Relaxed crystal structures

Na2LiAlP2 (P-4m2), relaxed in r2SCAN:
{"group": "P-4m2", "cell": {"a": 4.024, "c": 6.833}, "sites": [["Al", "1a", 0, 0, 0], ["Li", "1b", 0.5, 0.5, 0], ["P", "2g", 0, 0.5, 0.2061], ["Na", "2g", 0, 0.5, 0.6393]]}

Na2CuAlP2 (P-4m2), relaxed in r2SCAN:
{"group": "P-4m2", "cell": {"a": 3.92, "c": 6.933}, "sites": [["Al", "1a", 0, 0, 0], ["Cu", "1b", 0.5, 0.5, 0], ["P", "2g", 0, 0.5, 0.2083], ["Na", "2g", 0, 0.5, 0.6422]]}

Na2LiAl2P3 (C2221), relaxed in r2SCAN:
{"group": "C222_1", "cell": {"a": 5.618, "b": 19.267, "c": 5.601}, "sites": [["Li", "4b", 0, 0.0798, 0.25], ["Al", "4b", 0, 0.9244, 0.25], ["Al", "4b", 0, 0.5735, 0.25], ["P", "4a", 0.7528, 0, 0], ["P", "8c", 0.2544, 0.145, 0.9992], ["Na", "8c", 0.7398, 0.2013, -0.0092]]}

NaAlP2 (I-4m2), relaxed in r2SCAN:
{"group": "I-4m2", "cell": {"a": 3.98, "c": 9.768}, "sites": [["Na", "2a", 0, 0, 0], ["Al", "2c", 0, 0.5, 0.25], ["P", "4e", 0, 0, 0.3875]]}

Na3Li3Al2P4 (Pmm2), relaxed in r2SCAN:
{"group": "Pmm2", "cell": {"a": 3.995, "b": 3.992, "c": 13.428}, "sites": [["Al", "1a", 0, 0, 0], ["Al", "1a", 0, 0, 0.4891], ["Li", "1d", 0.5, 0.5, -0.0001], ["Li", "1d", 0.5, 0.5, 0.4891], ["Li", "1b", 0, 0.5, 0.3114], ["P", "1b", 0, 0.5, 0.1062], ["P", "1b", 0, 0.5, 0.5948], ["P", "1c", 0.5, 0, 0.3845], ["P", "1c", 0.5, 0, 0.8945], ["Na", "1c", 0.5, 0, 0.1784], ["Na", "1c", 0.5, 0, 0.673], ["Na", "1b", 0, 0.5, 0.8153]]}
